Relaxed structures: P21/m Bi2In4S9(001) on I-42d CuInS2(110)

2 cells of Bi2In4S9(001) on 2 of CuInS2(110), with [010] along [1-10]; the film is strained by −0.2% and −1.0% in the plane and +0.7% along its normal. The learned potential PET-MAD placed the film on the substrate, for up to three pairs of terminations. DFT then relaxed up to 6 Å on each side of the interface, with the rest of the substrate held and the rest of the film rigid, and the same atoms of each slab alone.

The interface (16 Bi, 24 Cu, 56 In and 120 S atoms), relaxed in r2SCAN+rVV10:
216
Lattice="4.4591 6.3681 0 -9.0945 6.3681 0 0 0 69.12" pbc="T T F"
S 1.046 3.769 7.326
S -1.272 10.137 7.326
S -1.075 0.843 7.45
S -3.393 7.211 7.45
Cu -0.854 2.984 8.126
In -5.427 5.997 8.058
In 1.35 5.997 8.058
Cu -3.172 9.352 8.126
Cu -4.719 3.312 9.308
Cu 2.058 3.312 9.308
S -2.435 3.916 9.395
S -4.753 10.284 9.395
In -9.027 6.399 9.475
In -2.251 6.399 9.475
S -6.765 7.344 9.615
S 0.012 7.344 9.615
S -5.639 4.064 11.301
S 1.138 4.064 11.301
In -1.183 3.179 11.41
Cu -5.688 6.367 11.41
Cu 1.089 6.367 11.41
In -3.501 9.547 11.41
S -3.504 7.072 11.535
S 3.273 7.072 11.535
S -6.908 7.072 13.247
S -0.131 7.072 13.247
Cu 0 0 13.36
In -4.547 3.184 13.36
In 2.229 3.184 13.36
Cu -2.318 6.368 13.36
S -2.231 4.072 13.472
S -4.549 10.441 13.472
S -1.072 0.888 15.19
S -3.39 7.256 15.19
Cu -1.159 3.184 15.303
In -5.706 6.368 15.303
In 1.071 6.368 15.303
Cu -3.477 9.552 15.303
S 1.028 3.888 15.416
S -1.29 10.256 15.416
S -2.36 3.888 17.134
S -4.678 10.256 17.134
In 0 0 17.247
Cu -4.547 3.184 17.247
Cu 2.23 3.184 17.247
In -2.318 6.368 17.247
S -6.778 7.256 17.359
S -0.001 7.257 17.359
S -5.619 4.072 19.077
S 1.157 4.073 19.077
In -1.159 3.184 19.19
Cu -5.706 6.368 19.19
Cu 1.071 6.368 19.19
In -3.477 9.552 19.19
S -3.519 7.072 19.303
S 3.257 7.072 19.303
S -6.908 7.072 21.021
S -0.131 7.072 21.021
Cu 0 0 21.134
In -4.547 3.184 21.134
In 2.23 3.184 21.134
Cu -2.318 6.368 21.134
S -2.231 4.072 21.246
S -4.549 10.441 21.246
S -1.072 0.888 22.964
S -3.39 7.256 22.964
Cu -1.159 3.184 23.077
In -5.706 6.368 23.077
In 1.071 6.368 23.077
Cu -3.477 9.552 23.077
S 1.028 3.888 23.19
S -1.29 10.256 23.19
S -2.403 3.889 24.882
S -4.656 10.228 24.91
In -2.313 6.353 25.001
Cu -6.848 9.539 25.011
In -4.614 12.718 25.004
S -0.028 7.282 25.128
Cu -0.121 9.566 25.053
S -6.747 7.243 25.153
S 0.99 4.205 26.673
Cu -5.609 6.296 26.938
In -3.344 9.496 26.903
In -1.257 3.173 26.958
S -5.509 4.025 27.008
S 3.154 7.092 26.955
Cu 0.926 6.482 27.093
S -3.425 7.019 27.134
In -6.858 9.528 28.475
Cu -1.88 6.189 28.567
Cu 0.07 0.102 28.654
S -6.851 7.11 28.659
S -4.623 10.542 28.712
S -2.229 4.035 29.099
S 0.033 7.179 29.055
In -4.756 3.333 29.332
S -0.843 0.626 30.661
S 1.382 3.785 30.72
S -4.821 5.45 31.016
S -2.456 8.905 31.039
In 1.189 6.362 31.244
In -1.067 3.072 31.324
Bi -6.941 7.104 31.508
Bi -4.624 10.37 31.699
S -1.054 5.486 32.34
S -3.339 2.338 32.402
In -3.113 6.91 32.762
In -1.013 10.162 32.962
S -5.261 8.331 33.226
S -3.136 11.655 33.447
S 0.078 2.333 33.738
S 2.289 5.504 33.713
In -2.078 1.455 34.532
In 0.127 4.662 34.525
S -4.084 5.269 34.451
S -1.912 8.376 34.464
Bi -6.617 7.018 36.356
Bi -4.388 10.203 36.356
S -0.144 0.111 36.703
S -3.023 2.118 36.693
S 2.086 3.295 36.703
In -3.269 4.665 36.733
S -0.794 5.302 36.693
In -1.04 7.849 36.733
S -3.794 7.388 37.097
S -1.564 10.572 37.097
S -6.642 7.018 38.955
S -4.412 10.202 38.955
In 1.937 3.37 39.313
S -3.42 4.741 39.34
In 4.167 6.554 39.313
S -1.19 7.926 39.34
S -0.542 2.735 39.354
S 1.687 5.919 39.354
Bi -3.808 7.389 39.693
Bi -1.579 10.573 39.693
In -1.546 3.457 41.463
In 0.683 6.641 41.463
S -6.233 9.106 41.573
S -4.003 12.29 41.573
S -3.729 2.611 42.253
S -1.499 5.795 42.253
S -5.216 5.995 43.118
S -2.986 9.179 43.118
In -7.362 7.525 43.199
In -5.132 10.709 43.199
S -0.367 2.603 43.584
S 1.863 5.787 43.584
In -0.436 5.044 44.619
In 1.793 8.228 44.619
Bi -3.864 7.398 44.932
Bi -1.635 10.582 44.932
S -8.223 5.76 45.104
S -5.994 8.944 45.104
S -2.814 4.355 45.448
S -0.585 7.539 45.448
S 0.489 4.375 46.921
S 2.718 7.559 46.921
S -5.427 6.156 47.263
S -3.197 9.34 47.263
Bi -7.57 7.694 47.443
Bi -5.34 10.879 47.443
In -1.894 3.684 47.747
In 0.336 6.868 47.747
S -4.192 2.937 48.79
S -1.962 6.121 48.79
In -4.058 7.57 49.167
In -1.828 10.754 49.167
S -8.437 5.912 49.253
S -6.208 9.097 49.253
S -0.828 2.931 50.108
S 1.402 6.115 50.108
S -5.194 5.992 50.795
S -2.965 9.176 50.795
In -0.771 5.264 50.912
In 1.459 8.448 50.912
Bi -7.611 7.714 52.674
Bi -5.381 10.898 52.674
S -1.137 0.806 53.021
S -4.017 2.814 53.011
S 1.092 3.99 53.021
S -1.788 5.998 53.011
In -4.263 5.361 53.05
In -2.034 8.545 53.05
S -4.787 8.084 53.415
S -2.558 11.268 53.415
S -7.635 7.713 55.272
S -5.406 10.898 55.272
In 0.944 4.066 55.631
In 3.173 7.25 55.631
S -1.536 3.431 55.672
S -4.413 5.437 55.658
S 0.694 6.615 55.672
S -2.184 8.621 55.658
Bi -4.802 8.085 56.011
Bi -2.572 11.269 56.011
In -2.025 3.781 58.072
In 0.204 6.965 58.072
S 1.173 3.903 58.154
S 3.403 7.087 58.154
S -2.203 6.276 58.452
S 0.027 9.46 58.452
S -6.324 6.778 58.707
S -4.095 9.962 58.707
In 0.726 1.843 59.721
In 2.955 5.027 59.721
Bi -4.609 7.946 60.373
Bi -2.379 11.131 60.373
S -1.36 3.308 60.556
S 0.869 6.493 60.556
In -1.711 5.929 60.93
In 0.519 9.113 60.93
S -6.594 9.34 61.316
S -4.365 12.524 61.316
S -4.002 5.165 61.812
S -1.772 8.349 61.812

The strained slab of P21/m Bi2In4S9(001) alone (16 Bi, 32 In and 72 S atoms), relaxed in r2SCAN+rVV10:
120
Lattice="4.4591 6.3681 0 -9.0945 6.3681 0 0 0 44.8" pbc="T T F"
S -0.527 0.376 6.791
S 1.703 3.56 6.791
S -4.82 5.765 7.266
S -2.591 8.948 7.265
In -0.603 2.803 7.648
In 1.627 5.987 7.648
S -3.175 2.234 8.033
S -0.945 5.418 8.033
Bi -6.811 7.158 8.219
Bi -4.581 10.341 8.219
In -5.269 3.704 8.854
In -3.038 6.889 8.855
S -7.321 5.14 9.885
S -5.091 8.324 9.885
S -0.089 2.441 10.125
S 2.142 5.625 10.125
S -3.485 4.826 10.42
S -1.255 8.011 10.421
In -2.5 1.755 10.516
In -0.269 4.939 10.516
Bi -6.602 7.018 12.574
Bi -4.373 10.203 12.574
S -0.129 0.111 12.92
S -3.009 2.118 12.91
S 2.101 3.295 12.92
In -3.255 4.665 12.95
S -0.779 5.302 12.91
In -1.025 7.849 12.95
S -3.779 7.388 13.314
S -1.549 10.572 13.314
S -6.627 7.018 15.172
S -4.397 10.202 15.172
In 1.952 3.37 15.53
In 4.182 6.554 15.53
S -0.528 2.735 15.571
S -3.405 4.741 15.557
S 1.702 5.919 15.571
S -1.175 7.926 15.557
Bi -3.793 7.389 15.911
Bi -1.564 10.573 15.911
In -1.532 3.457 17.68
In 0.698 6.642 17.68
S -8.447 5.922 17.79
S -6.218 9.106 17.79
S -3.714 2.611 18.471
S -1.485 5.795 18.471
S -5.201 5.995 19.336
S -2.971 9.179 19.336
In -7.347 7.525 19.416
In -5.117 10.709 19.416
S -0.352 2.603 19.802
S 1.877 5.787 19.802
In -2.651 1.86 20.836
In -0.422 5.044 20.836
Bi -3.849 7.398 21.149
Bi -1.62 10.582 21.149
S -8.208 5.76 21.322
S -5.979 8.944 21.322
S -2.8 4.355 21.665
S -0.57 7.539 21.665
S 0.504 4.375 23.138
S 2.733 7.559 23.138
S -5.412 6.156 23.481
S -3.183 9.34 23.481
Bi -7.555 7.694 23.66
Bi -5.325 10.879 23.66
In -1.879 3.684 23.965
In 0.351 6.868 23.965
S -4.177 2.937 25.007
S -1.948 6.121 25.007
In -4.043 7.57 25.384
In -1.814 10.754 25.384
S -8.422 5.912 25.47
S -6.193 9.097 25.47
S -0.813 2.931 26.326
S 1.416 6.115 26.326
S -5.179 5.992 27.012
S -2.95 9.176 27.012
In -0.756 5.264 27.129
In 1.473 8.448 27.129
Bi -7.596 7.714 28.891
Bi -5.367 10.898 28.891
S -1.123 0.806 29.238
S -4.002 2.814 29.228
S 1.107 3.99 29.238
S -1.773 5.998 29.228
In -4.249 5.361 29.268
In -2.019 8.545 29.268
S -4.773 8.084 29.632
S -2.543 11.268 29.632
S -7.621 7.713 31.49
S -5.391 10.898 31.49
In 0.958 4.066 31.848
In 3.188 7.25 31.848
S -1.521 3.431 31.889
S -4.399 5.437 31.875
S 0.708 6.615 31.889
S -2.169 8.621 31.875
Bi -4.787 8.085 32.228
Bi -2.558 11.269 32.228
In -2.011 3.781 34.289
In 0.219 6.965 34.289
S 1.188 3.903 34.371
S 3.417 7.087 34.371
S -2.188 6.276 34.669
S 0.041 9.46 34.669
S -6.309 6.778 34.924
S -4.08 9.962 34.924
In 0.741 1.843 35.939
In 2.97 5.027 35.939
Bi -4.594 7.946 36.59
Bi -2.364 11.13 36.59
S -1.345 3.308 36.774
S 0.884 6.493 36.774
In -1.696 5.929 37.148
In 0.533 9.113 37.148
S -6.58 9.34 37.533
S -4.35 12.524 37.533
S -3.987 5.165 38.029
S -1.758 8.349 38.029

The interface (16 Bi, 24 Cu, 56 In and 120 S atoms), relaxed in r2SCAN+rVV10:
216
Lattice="4.4591 6.3681 0 -9.0945 6.3681 0 0 0 69.12" pbc="T T F"
S 1.046 3.769 7.152
S -1.272 10.137 7.152
S -1.075 0.843 7.276
S -3.393 7.211 7.276
In -5.427 5.997 7.884
In 1.35 5.997 7.884
Cu -0.854 2.984 7.952
Cu -3.172 9.352 7.952
Cu -4.719 3.312 9.134
Cu 2.058 3.312 9.134
S -2.435 3.916 9.221
S -4.753 10.284 9.221
In -9.027 6.399 9.301
In -2.251 6.399 9.301
S -6.765 7.344 9.441
S 0.012 7.344 9.441
S -5.639 4.064 11.127
S 1.138 4.064 11.127
In -1.183 3.179 11.236
Cu -5.688 6.367 11.236
Cu 1.089 6.367 11.236
In -3.501 9.547 11.236
S -3.504 7.072 11.361
S 3.273 7.072 11.361
S -6.908 7.072 13.072
S -0.131 7.072 13.072
Cu 0 0 13.185
In -4.547 3.184 13.185
In 2.229 3.184 13.185
Cu -2.318 6.368 13.185
S -2.231 4.072 13.298
S -4.549 10.441 13.298
S -1.072 0.888 15.016
S -3.39 7.256 15.016
Cu -1.159 3.184 15.129
In -5.706 6.368 15.129
In 1.071 6.368 15.129
Cu -3.477 9.552 15.129
S 1.028 3.888 15.242
S -1.29 10.256 15.242
S -2.36 3.888 16.959
S -4.678 10.256 16.959
In 0 0 17.072
Cu -4.547 3.184 17.072
Cu 2.23 3.184 17.072
In -2.318 6.368 17.072
S -6.778 7.256 17.185
S -0.001 7.257 17.185
S -5.619 4.072 18.903
S 1.157 4.073 18.903
In -1.159 3.184 19.016
Cu -5.706 6.368 19.016
Cu 1.071 6.368 19.016
In -3.477 9.552 19.016
S -3.519 7.072 19.129
S 3.257 7.072 19.129
S -6.908 7.072 20.847
S -0.131 7.072 20.847
Cu 0 0 20.959
In -4.547 3.184 20.959
In 2.23 3.184 20.959
Cu -2.318 6.368 20.959
S -2.231 4.072 21.072
S -4.549 10.441 21.072
S -1.072 0.888 22.79
S -3.39 7.256 22.79
Cu -1.159 3.184 22.903
In -5.706 6.368 22.903
In 1.071 6.368 22.903
Cu -3.477 9.552 22.903
S 1.028 3.888 23.016
S -1.29 10.256 23.016
S -2.361 3.884 24.694
S -4.713 10.275 24.714
In -2.319 6.353 24.841
Cu -0.069 9.522 24.827
In -0.026 0.024 24.872
Cu 2.182 3.216 24.907
S -0.007 7.239 24.951
S -6.793 7.274 24.953
In -3.32 9.499 26.616
S -5.509 4.022 26.7
Cu -5.634 6.293 26.683
In -1.276 3.264 26.826
S 1.087 4.111 26.75
Cu 0.901 6.425 26.897
S -3.498 7.061 26.897
S 3.112 7.138 26.889
Cu -8.872 6.304 28.177
S -6.808 6.928 28.534
In -6.704 9.349 28.517
S -4.501 10.476 28.582
S -0.206 7.096 28.741
S -2.362 4.185 28.819
Cu -2.453 6.539 28.948
In -0.194 9.545 28.953
S -3.669 7.32 30.74
S -5.868 4.112 30.945
Bi 1.523 6.014 30.913
In -6.07 6.668 31.034
S -6.783 9.502 31.026
Bi -0.524 2.753 31.062
In -3.847 9.77 31.096
S -8.817 6.174 31.409
S -0.942 5.351 31.518
S -3.103 2.184 31.638
S -0.216 2.63 33.648
S 1.899 5.642 33.584
S -6.21 6.918 33.7
S -4.133 9.837 33.725
In -0.861 5.396 34.02
Bi -8.795 6.16 33.996
In -3.226 2.273 34.121
S -3.384 4.798 34.061
S -1.2 7.944 34.051
Bi -6.654 9.436 34.557
In -4.424 5.471 36.139
In -2.194 8.655 36.139
S -0.016 4.751 36.249
S 2.214 7.936 36.249
S -4.377 7.808 36.929
S -2.147 10.992 36.929
S 1.001 1.64 37.794
S 3.231 4.824 37.794
In -1.145 3.17 37.875
In 1.085 6.354 37.875
S -3.245 4.616 38.26
S -1.015 7.8 38.26
In -3.314 7.057 39.295
In -1.084 10.241 39.295
Bi -6.742 9.411 39.608
Bi -4.512 12.595 39.608
S -2.006 1.405 39.78
S 0.223 4.589 39.78
S -5.692 6.369 40.124
S -3.462 9.553 40.124
S -2.389 6.388 41.597
S -0.159 9.572 41.597
S 0.79 1.801 41.939
S 3.019 4.985 41.939
Bi -1.353 3.34 42.119
Bi 0.877 6.524 42.119
In -4.771 5.697 42.423
In -2.542 8.881 42.423
S -7.07 4.95 43.466
S -4.84 8.134 43.466
In 2.159 3.215 43.843
In 4.388 6.399 43.843
S -2.22 1.558 43.929
S 0.009 4.742 43.929
S -3.706 4.944 44.784
S -1.476 8.128 44.784
S 1.023 1.637 45.471
S 3.252 4.821 45.471
In -3.648 7.277 45.588
In -1.419 10.461 45.588
Bi -1.394 3.359 47.35
Bi 0.836 6.543 47.35
S -4.015 2.82 47.697
S -6.895 4.827 47.686
S -1.785 6.004 47.697
In -7.141 7.374 47.726
S -4.665 8.011 47.686
In -4.911 10.558 47.726
S 1.43 3.729 48.09
S 3.659 6.913 48.09
S -1.419 3.359 49.948
S 0.811 6.543 49.948
S -4.414 5.444 50.348
In -1.934 6.079 50.307
S -7.291 7.45 50.334
S -2.184 8.628 50.348
In 0.295 9.263 50.307
S -5.061 10.634 50.334
Bi 1.415 3.73 50.687
Bi 3.645 6.914 50.687
In -5.418 6.167 52.457
In -3.188 9.351 52.457
S -1.01 5.447 52.567
S 1.22 8.631 52.567
S -5.371 8.504 53.247
S -3.141 11.688 53.247
S 0.007 2.336 54.112
S 2.237 5.52 54.112
In -2.139 3.866 54.193
In 0.091 7.05 54.193
S -4.238 5.312 54.578
S -2.009 8.496 54.578
In -4.308 7.753 55.613
In -2.078 10.937 55.613
Bi 1.359 3.739 55.926
Bi 3.589 6.923 55.926
S -3 2.1 56.098
S -0.77 5.285 56.098
S -6.686 7.064 56.442
S -4.456 10.248 56.442
S -3.459 7.029 58.058
S -1.229 10.213 58.058
S -0.194 2.572 58.209
S 2.035 5.756 58.209
Bi -2.239 4.096 58.431
Bi -0.009 7.28 58.431
In -5.863 6.317 58.759
In -3.634 9.501 58.759
S -6.097 9.007 59.241
S -3.867 12.191 59.241
S -3.079 2.328 60.285
S -0.85 5.512 60.285
In -0.744 1.279 60.377
In 1.486 4.463 60.377
S -5.688 5.756 61.628
In -5.854 8.187 61.597
S -3.459 8.941 61.628
In -3.624 11.371 61.597
S 0.873 2.582 62.037
S 3.103 5.766 62.037

The strained slab of P21/m Bi2In4S9(001) alone (16 Bi, 32 In and 72 S atoms), relaxed in r2SCAN+rVV10:
120
Lattice="4.4591 6.3681 0 -9.0945 6.3681 0 0 0 44.8" pbc="T T F"
S -4.076 6.889 6.723
S -1.846 10.073 6.723
Bi -0.432 2.641 7.155
Bi 1.798 5.825 7.155
S -3.013 2.173 7.402
S -0.783 5.358 7.402
In -6.092 5.934 7.619
In -3.862 9.118 7.619
S -8.749 6.286 7.655
S -6.519 9.47 7.655
S -0.353 2.682 9.682
S 1.876 5.866 9.682
S -3.426 4.748 10.022
In -0.956 5.396 9.978
S -1.196 7.933 10.022
In 1.273 8.58 9.978
S -6.211 6.717 10.059
S -3.981 9.9 10.059
Bi -8.838 6.208 10.26
Bi -6.608 9.393 10.26
In -4.439 5.488 12.126
In -2.209 8.672 12.126
S -2.26 1.585 12.236
S -0.031 4.769 12.236
S -6.621 4.641 12.917
S -4.392 7.825 12.917
S 0.986 1.658 13.782
S 3.216 4.842 13.782
In -1.16 3.188 13.862
In 1.07 6.372 13.862
S -3.26 4.633 14.248
S -1.03 7.817 14.248
In -3.329 7.075 15.282
In -1.099 10.259 15.282
Bi -6.757 9.428 15.596
Bi -4.527 12.613 15.596
S -2.021 1.422 15.768
S 0.208 4.606 15.768
S -5.707 6.386 16.111
S -3.477 9.57 16.111
S -2.404 6.405 17.584
S -0.174 9.589 17.584
S 0.775 1.818 17.927
S 3.004 5.002 17.927
Bi -1.368 3.357 18.106
Bi 0.862 6.541 18.106
In -4.786 5.714 18.411
In -2.557 8.898 18.411
S -7.085 4.967 19.453
S -4.855 8.151 19.453
In 2.144 3.233 19.831
In 4.373 6.417 19.831
S -2.235 1.575 19.916
S -0.006 4.759 19.916
S -3.721 4.962 20.772
S -1.491 8.146 20.772
S 1.008 1.655 21.458
S 3.237 4.839 21.458
In -3.663 7.295 21.575
In -1.434 10.479 21.575
Bi -1.409 3.377 23.337
Bi 0.821 6.561 23.337
S -4.03 2.837 23.684
S -6.91 4.844 23.674
S -1.8 6.021 23.684
In -7.156 7.391 23.714
S -4.68 8.028 23.674
In -4.926 10.575 23.714
S 1.415 3.746 24.078
S 3.644 6.931 24.078
S -1.434 3.376 25.936
S 0.796 6.56 25.936
S -4.429 5.461 26.335
In -1.949 6.097 26.294
S -7.306 7.468 26.322
S -2.199 8.646 26.335
In 0.28 9.281 26.294
S -5.076 10.652 26.322
Bi 1.4 3.747 26.675
Bi 3.63 6.931 26.675
In -5.433 6.184 28.444
In -3.203 9.368 28.444
S -3.254 2.281 28.554
S -1.025 5.465 28.554
S -7.615 5.337 29.235
S -5.386 8.521 29.235
S -0.008 2.354 30.1
S 2.222 5.538 30.1
In -2.154 3.884 30.18
In 0.076 7.068 30.18
S -4.253 5.329 30.566
S -2.024 8.513 30.566
In -4.323 7.77 31.6
In -2.093 10.954 31.6
Bi 1.344 3.756 31.913
Bi 3.573 6.94 31.913
S -3.015 2.118 32.086
S -0.785 5.302 32.086
S -6.701 7.082 32.429
S -4.471 10.266 32.429
S -3.474 7.046 34.045
S -1.245 10.23 34.045
S -0.209 2.589 34.197
S 2.021 5.773 34.197
Bi -2.254 4.113 34.418
Bi -0.024 7.297 34.418
In -5.878 6.334 34.746
In -3.649 9.518 34.746
S -8.341 5.841 35.228
S -6.112 9.025 35.228
S -3.094 2.345 36.273
S -0.865 5.529 36.273
In -0.759 1.297 36.365
In 1.471 4.481 36.365
S -5.703 5.774 37.616
In -5.869 8.205 37.584
S -3.474 8.958 37.616
In -3.639 11.389 37.584
S 0.859 2.6 38.024
S 3.088 5.784 38.024

The interface (16 Bi, 24 Cu, 56 In and 120 S atoms), relaxed in r2SCAN+rVV10:
216
Lattice="4.4591 6.3681 0 -9.0945 6.3681 0 0 0 76.8" pbc="T T F"
S 1.046 3.769 8.16
S -1.272 10.137 8.16
S -1.075 0.843 8.284
S -3.393 7.211 8.284
In -5.427 5.997 8.893
In 1.35 5.997 8.893
Cu -0.854 2.984 8.96
Cu -3.172 9.352 8.96
Cu -4.719 3.312 10.142
Cu 2.058 3.312 10.142
S -2.435 3.916 10.229
S -4.753 10.284 10.229
In -9.027 6.399 10.309
In -2.251 6.399 10.309
S -6.765 7.344 10.45
S 0.012 7.344 10.45
S -5.639 4.064 12.135
S 1.138 4.064 12.135
In -1.183 3.179 12.244
Cu -5.688 6.367 12.244
Cu 1.089 6.367 12.244
In -3.501 9.547 12.244
S -3.504 7.072 12.369
S 3.273 7.072 12.369
S -6.908 7.072 14.081
S -0.131 7.072 14.081
Cu 0 0 14.194
In -4.547 3.184 14.194
In 2.229 3.184 14.194
Cu -2.318 6.368 14.194
S -2.231 4.072 14.307
S -4.549 10.441 14.307
S -1.072 0.888 16.024
S -3.39 7.256 16.024
Cu -1.159 3.184 16.137
In -5.706 6.368 16.137
In 1.071 6.368 16.137
Cu -3.477 9.552 16.137
S 1.028 3.888 16.25
S -1.29 10.256 16.25
S -2.36 3.888 17.968
S -4.678 10.256 17.968
In 0 0 18.081
Cu -4.547 3.184 18.081
Cu 2.23 3.184 18.081
In -2.318 6.368 18.081
S -6.778 7.256 18.194
S -0.001 7.257 18.194
S -5.619 4.072 19.912
S 1.157 4.073 19.912
In -1.159 3.184 20.024
Cu -5.706 6.368 20.024
Cu 1.071 6.368 20.024
In -3.477 9.552 20.024
S -3.519 7.072 20.137
S 3.257 7.072 20.137
S -6.908 7.072 21.855
S -0.131 7.072 21.855
Cu 0 0 21.968
In -4.547 3.184 21.968
In 2.23 3.184 21.968
Cu -2.318 6.368 21.968
S -2.231 4.072 22.081
S -4.549 10.441 22.081
S -1.072 0.888 23.799
S -3.39 7.256 23.799
Cu -1.159 3.184 23.911
In -5.706 6.368 23.911
In 1.071 6.368 23.911
Cu -3.477 9.552 23.911
S 1.028 3.888 24.024
S -1.29 10.256 24.024
S -4.754 10.309 25.68
S -2.295 3.833 25.78
In -2.278 6.324 25.808
Cu -0.025 9.472 25.82
In 4.396 6.407 25.92
S -6.859 7.345 25.901
Cu 2.148 3.285 25.968
S 0.052 7.183 26.03
S -5.737 4.192 27.407
Cu -5.879 6.479 27.738
S -3.639 7.09 27.725
In -3.535 9.565 27.694
In -1.01 3.189 27.835
S 1.28 4.076 27.961
Cu 1.061 6.411 28.05
S 3.288 7.075 28.084
In 0.047 9.425 29.041
Cu -2.105 6.312 29.107
S -2.365 4.191 29.721
S -6.738 6.724 29.778
S -0.232 7.19 29.803
In -6.511 9.085 29.753
S -4.377 10.274 29.847
Cu -4.494 12.59 29.825
Bi -0.643 2.588 31.94
Bi 1.525 5.794 31.939
S 4.04 6.395 32.098
S 1.908 3.175 32.239
S -1.351 3.111 34.306
S 0.862 6.301 34.324
In 3.192 7.037 35.434
S -7.825 7.635 35.415
S -5.595 10.817 35.415
In 0.968 3.855 35.457
S -0.111 4.604 37.522
S 2.13 7.782 37.517
In -6.968 7.032 37.61
In -4.738 10.217 37.611
S -4.739 7.844 38.254
S -2.509 11.028 38.254
In -1.19 2.982 39.187
S -3.296 4.484 39.162
In 1.041 6.171 39.184
S -1.066 7.67 39.162
S 0.912 1.519 39.639
S 3.139 4.703 39.639
In -5.819 8.6 40.639
In -3.59 11.784 40.639
Bi -2.392 6.246 40.953
Bi -0.162 9.43 40.953
S -0.262 4.7 41.125
S 1.967 7.884 41.125
S -5.671 6.104 41.468
S -3.441 9.288 41.468
S -6.745 9.269 42.941
S -4.515 12.453 42.941
S -3.058 4.304 43.284
S -0.829 7.488 43.284
Bi -0.916 2.765 43.463
Bi 1.314 5.949 43.463
In -6.592 6.776 43.768
In -4.362 9.96 43.768
S -4.293 7.523 44.81
S -2.064 10.707 44.81
In -2.198 6.074 45.187
In 0.032 9.258 45.187
S -0.048 4.547 45.273
S 2.181 7.731 45.273
S -7.657 7.528 46.129
S -5.428 10.713 46.129
S -3.291 4.467 46.815
S -1.062 7.651 46.815
In -5.485 8.38 46.932
In -3.255 11.564 46.932
Bi -0.874 2.745 48.694
Bi 1.355 5.929 48.694
S 1.747 3.285 49.041
S 3.976 6.469 49.041
S -4.468 7.646 49.031
S -2.239 10.83 49.031
In -4.222 5.099 49.071
In -1.992 8.283 49.071
S -1.468 5.56 49.435
S 0.761 8.744 49.435
S -0.85 2.746 51.293
S 1.38 5.93 51.293
In 1.895 3.209 51.651
S -4.072 5.022 51.678
In 4.125 6.394 51.651
S -6.949 7.029 51.692
S -1.842 8.206 51.678
S -4.72 10.213 51.692
Bi -1.454 5.559 52.031
Bi 0.776 8.743 52.031
In -5.945 6.306 53.801
In -3.716 9.49 53.801
S 0.971 3.841 53.911
S 3.2 7.025 53.911
S -3.763 7.153 54.591
S -1.533 10.337 54.591
In -0.13 2.239 55.537
S -2.276 3.768 55.456
In 2.1 5.423 55.537
S -0.046 6.952 55.456
S -7.124 7.161 55.922
S -4.895 10.345 55.922
In -4.826 7.904 56.957
In -2.596 11.088 56.957
Bi -1.398 5.55 57.27
Bi 0.832 8.734 57.27
S 0.732 4.004 57.442
S 2.961 7.188 57.442
S -4.677 5.408 57.786
S -2.448 8.592 57.786
S -5.751 8.573 59.259
S -3.521 11.757 59.259
S -2.064 3.608 59.601
S 0.165 6.792 59.601
Bi 0.078 2.069 59.781
Bi 2.308 5.253 59.781
In -5.598 6.08 60.086
In -3.368 9.264 60.086
S -3.299 6.827 61.128
S -1.07 10.011 61.128
In -1.176 5.351 61.546
In 1.054 8.535 61.546
S 0.944 3.85 61.566
S 3.173 7.034 61.566
S -6.725 6.864 62.477
S -4.496 10.049 62.477
S -2.302 3.764 63.19
S -0.072 6.948 63.19
In -4.51 7.686 63.154
In -2.28 10.87 63.154
In -3.326 4.477 65.337
S -3.623 7.057 65.323
In -1.097 7.661 65.337
S -1.394 10.241 65.323
S -0.877 5.138 66.281
S 1.353 8.322 66.281
S -4.002 4.955 68.282
S -1.773 8.14 68.282
Bi -1.531 5.597 68.645
Bi 0.699 8.781 68.645
